Relaxed structures: bilayer Ta3SiTe6

The layers stand free in vacuum.

One layer alone (2 Si, 6 Ta and 12 Te atoms), relaxed in r2SCAN+rVV10:
20
Lattice="6.3646 0 0 0 11.5047 0 0 0 25.92" pbc="T T F"
Te 5.077 1.803 14.645
Te 1.895 3.95 14.645
Te 2.201 7.843 14.62
Te 5.383 9.414 14.62
Te 5.43 5.78 14.702
Te 2.248 11.478 14.702
Si 0.48 0.867 16.515
Ta 2.986 2.159 16.515
Ta 6.169 3.593 16.515
Si 3.662 4.885 16.515
Ta 1.253 6.118 16.515
Ta 4.217 7.631 16.515
Ta 1.035 9.626 16.515
Ta 4.435 11.139 16.515
Te 5.43 5.779 18.329
Te 2.248 11.478 18.329
Te 5.077 1.803 18.386
Te 1.895 3.95 18.386
Te 2.201 7.843 18.41
Te 5.383 9.415 18.41
